Relaxed crystal structures

Au3VO4 (P-3m1), relaxed in r2SCAN:
{"group": "P-3m1", "cell": {"a": 9.443, "c": 3.742}, "sites": [["Au", "6g", 0.3413, 0, 0], ["V", "2d", "1/3", "2/3", 0.2766], ["O", "2d", "1/3", "2/3", 0.7216], ["O", "6i", 0.2222, 0.7778, 0.2362]]}

Ag3VO4 (R3m), relaxed in r2SCAN:
{"group": "R3m", "cell": {"a": 7.119, "c": 8.077}, "sites": [["Ag", "9b", 0.141, 0.859, 0], ["V", "3a", 0, 0, 0.6147], ["O", "3a", 0, 0, 0.4022], ["O", "9b", 0.1315, 0.8685, 0.6893]]}

Ag3VO4 (I-43d), no spin, relaxed in r2SCAN:
{"group": "I-43d", "cell": {"a": 12.099}, "sites": [["V", "12a", 0.375, 0, 0.25], ["Ag", "12b", 0.875, 0, 0.25], ["Ag", "24d", 0.1315, 0, 0.25], ["O", "48e", 0.2929, -0.0057, 0.3671]]}

Ag3VO4 (Pmn21), relaxed in r2SCAN:
{"group": "Pmn2_1", "cell": {"a": 6.795, "b": 5.563, "c": 6.217}, "sites": [["Ag", "4b", 0.2913, 0.2983, 0.986], ["Ag", "2a", 0.5, 0.8197, 0.9931], ["V", "2a", 0, 0.8259, -0.0616], ["O", "4b", 0.2112, 0.682, 0.8442], ["O", "2a", 0, 0.1228, 0.8528], ["O", "2a", 0, 0.8211, 0.2125]]}

Ag3VO4 (R3m), relaxed in r2SCAN:
{"group": "R3m", "cell": {"a": 6.753, "c": 9.011}, "sites": [["Ag", "9b", 0.1432, 0.8568, 0], ["V", "3a", 0, 0, 0.632], ["O", "3a", 0, 0, 0.8237], ["O", "9b", 0.1934, 0.8066, 0.2364]]}

Ag3VO4 (Cmcm), relaxed in HSE06:
{"group": "Cmcm", "cell": {"a": 9.201, "b": 7.942, "c": 7.026}, "sites": [["Ag", "4c", 0, 0.7476, 0.25], ["Ag", "8e", 0.3075, 0, 0], ["V", "4c", 0, 0.1717, 0.25], ["O", "8g", 0.1494, 0.0479, 0.25], ["O", "8f", 0, 0.2995, 0.0514]]}

Ag3VO4 (P21/m), relaxed in HSE06:
{"group": "P2_1/m", "cell": {"a": 5.926, "b": 7.082, "c": 6.013, "beta": 94.75}, "sites": [["Ag", "2e", 0.7806, 0.25, 0.7018], ["Ag", "4f", 0.3493, 0.027, 0.7431], ["V", "2e", 0.1496, 0.25, 0.2073], ["O", "2e", 0.1562, 0.25, 0.9222], ["O", "2e", 0.8787, 0.25, 0.2713], ["O", "4f", 0.2857, 0.0541, 0.3203]]}

Ag3VO4 (Pnma), relaxed in HSE06:
{"group": "Pnma", "cell": {"a": 12.608, "b": 6.798, "c": 5.899}, "sites": [["Ag", "8d", 0.1653, 0.4779, 0.2766], ["Ag", "4c", 0.428, 0.75, 0.2453], ["V", "4c", 0.4048, 0.25, 0.284], ["O", "8d", 0.34, 0.0443, 0.1877], ["O", "4c", 0.53, 0.25, 0.179], ["O", "4c", 0.4081, 0.25, 0.574]]}

Ag3VO4 (Pnma), no spin, relaxed in r2SCAN:
{"group": "Pbnm", "cell": {"a": 8.478, "b": 7.978, "c": 7.146}, "sites": [["Ag", "4c", 1.0049, 0.73, 0.25], ["Ag", "8d", 0.2887, 0, 0.0462], ["V", "4c", -0.0417, 0.1899, 0.25], ["O", "4c", 0.0881, 0.0206, 0.25], ["O", "4c", 0.7699, 0.1135, 0.25], ["O", "8d", -0.0114, 0.3132, 0.0536]]}

Ag3VO4 (Pnma), relaxed in HSEsol:
{"group": "Pnma", "cell": {"a": 11.526, "b": 6.985, "c": 5.92}, "sites": [["Ag", "8d", 0.1556, 0.5349, 0.3124], ["Ag", "4c", 0.3765, 0.75, 0.2446], ["V", "4c", 0.4185, 0.25, 0.2953], ["O", "8d", 0.3431, 0.0518, 0.2086], ["O", "4c", 0.5508, 0.25, 0.1764], ["O", "4c", 0.433, 0.25, 0.5806]]}

Ag3VO4 (Pnma), relaxed in r2SCAN:
{"group": "Pnma", "cell": {"a": 11.513, "b": 7.067, "c": 5.973}, "sites": [["Ag", "8d", 0.1512, 0.5405, 0.3163], ["Ag", "4c", 0.3683, 0.75, 0.2467], ["V", "4c", 0.4197, 0.25, 0.2956], ["O", "8d", 0.3415, 0.0513, 0.2126], ["O", "4c", 0.5529, 0.25, 0.1684], ["O", "4c", 0.4395, 0.25, 0.582]]}
